Relaxed surfaces of CaLa2SnO6 (R-3)

Miller indices refer to the conventional cell with roughly a = 6.0 Å, c = 14.3 Å. A slab's termination, or an adsorbate's site, needn't be the most stable one. Unless it was free, the lattice is the bulk crystal's, which may come from another functional.

A (11-20) slab (4 Ca, 8 La, 24 O and 4 Sn atoms), relaxed in r2SCAN:
40
Lattice="5.8359 0 0 -0.2379 8.3336 0 0 0 27.2091" pbc="T T F"
O 3.982 4.44 8.295
O 2.199 8.295 8.281
O 5.62 2.187 8.676
Ca 0.279 0.046 9.048
La 3.157 2.041 8.973
La 2.705 6.198 9.171
Sn 5.681 4.099 9.311
O 0.189 6.117 9.506
O 1.768 3.833 9.951
O 4.188 0.659 10.585
O 1.19 0.111 11.098
O 4.89 3.864 11.146
O 3.04 6.363 11.472
Ca 2.8 4.151 12.059
La -0.133 6.346 12.099
Sn 2.728 8.323 12.13
La -0.027 1.882 12.157
O 2.665 1.962 12.703
O 4.482 8.096 13.182
O 0.998 4.811 13.466
O 1.563 7.69 13.743
O 3.915 4.405 14.027
O 0.134 2.205 14.506
Ca 5.835 0.016 15.15
La 2.826 2.284 15.052
Sn 5.669 4.177 15.079
La 2.694 6.154 15.11
O 5.357 6.137 15.737
O 3.745 0.303 16.063
O 1.609 4.056 16.111
O 4.447 3.507 16.624
O 1.031 0.334 17.258
O 2.372 6.383 17.703
Sn 2.953 0.068 17.898
La -0.144 6.303 18.038
La 5.478 2.125 18.236
Ca 2.52 4.12 18.161
O 3.015 1.979 18.533
O 0.362 4.205 18.928
O 4.415 8.06 18.914

A (01-12) slab (6 Ca, 12 La, 36 O and 6 Sn atoms), relaxed in r2SCAN with the first 24 atoms held:
60
Lattice="8.337 0 0 0.1666 8.3353 0 0 0 28.1404" pbc="T T F"
O 6.299 0.194 11.987
O 2.214 4.362 11.987
O 3.842 1.804 12.158
O 8.094 5.972 12.158
Sn 0.25 3.998 12.512
Ca 4.418 3.998 12.512
Ca 0.333 8.165 12.512
Sn 4.502 8.165 12.512
O 0.743 2.023 12.866
O 4.995 6.191 12.866
O 6.623 3.633 13.037
O 2.538 7.801 13.037
O 4.739 0.315 14.479
La 2.441 1.762 14.484
O 0.653 4.483 14.479
La 6.693 5.93 14.484
La 6.395 1.981 14.707
O 4.098 3.428 14.712
La 2.31 6.148 14.707
O 8.35 7.595 14.712
O 2.214 0.109 16.154
O 6.466 4.277 16.154
O 8.094 1.719 16.325
O 4.008 5.887 16.325
O 5.058 5.707 7.995
O 2.195 7.797 8.09
Ca 4.393 8.034 8.216
O 8.286 1.862 8.273
Ca 0.286 4.039 8.338
Sn 0.309 8.213 8.506
O 4.426 2.067 8.644
Sn 4.32 4.032 8.601
O 6.631 8.211 8.922
O 2.396 4.192 9.012
O 8.426 6.176 9.028
La 6.455 1.874 10.293
O 0.717 0.205 10.444
O 5.259 4.126 10.362
La 2.092 6.258 10.433
La 2.108 2.107 10.542
O 8.283 3.445 10.527
La 6.402 6.292 10.457
O 4.115 7.571 10.5
Ca 4.606 8.117 16.643
Ca 0.312 3.915 16.73
Sn 4.526 3.91 16.72
Sn 0.383 8.044 16.656
O 0.987 6.086 16.899
O 2.532 3.412 16.995
O 5.015 1.964 17.188
O 6.769 7.666 17.245
La 2.615 5.882 18.497
O 0.698 0.139 18.593
La 2.331 1.714 18.55
La 6.968 1.662 18.749
O 4.589 4.595 18.727
O 4 7.576 18.821
O 0.532 3.059 18.976
La 6.109 6.591 19.191
O 6.378 0.098 20.171

A (0001) slab (6 Ca, 12 La, 36 O and 6 Sn atoms), relaxed in r2SCAN with the first 22 atoms held:
60
Lattice="5.9537 0 0 0 10.3122 0 0 0 29.7886" pbc="T T F"
Ca 0 3.437 12.536
Ca 2.977 8.593 12.536
La 2.977 1.719 13.526
La 0 6.875 13.526
O 5.326 1.552 13.684
O 1.947 3.837 13.684
O 4.634 4.924 13.684
O 2.349 6.708 13.684
O 4.924 8.993 13.684
O 1.658 10.08 13.684
Sn 0 0 14.894
Sn 2.977 5.156 14.894
O 4.296 0.232 16.104
O 1.03 1.319 16.104
O 3.605 3.605 16.104
O 1.319 5.388 16.104
O 4.007 6.476 16.104
O 0.628 8.761 16.104
La 0 3.437 16.263
La 2.977 8.593 16.263
Ca 2.977 1.719 17.252
Ca 0 6.875 17.252
Ca 0.031 0.041 7.921
O 1.938 0.267 8.876
O 4.75 1.514 8.851
O 5.343 8.561 8.888
O 4.786 5.516 9.142
O 2.218 3.406 9.205
O 1.825 6.615 9.185
La 5.902 3.581 9.297
La 3.026 8.489 9.361
Sn 2.985 1.701 9.982
Sn 0.01 6.907 10.033
La 2.967 5.135 11.056
O 3.591 0.077 11.187
O 4.169 2.976 11.186
O 4.253 7.275 11.21
O 0.566 5.285 11.297
O 1.053 8.237 11.31
O 1.379 1.897 11.376
La 0.002 0.015 11.557
La 5.952 10.297 18.232
O 4.575 8.416 18.413
O 4.901 2.076 18.479
O 5.388 5.028 18.491
O 1.701 3.037 18.579
O 1.785 7.336 18.603
O 2.363 10.235 18.601
La 2.987 5.177 18.733
Sn 5.943 3.406 19.755
Sn 2.968 8.611 19.807
La 2.927 1.823 20.427
La 0.052 6.732 20.492
O 4.128 3.698 20.603
O 1.167 4.796 20.646
O 3.736 6.906 20.584
O 0.611 1.751 20.901
O 1.204 8.798 20.938
O 4.016 10.045 20.913
Ca 5.922 10.271 21.867
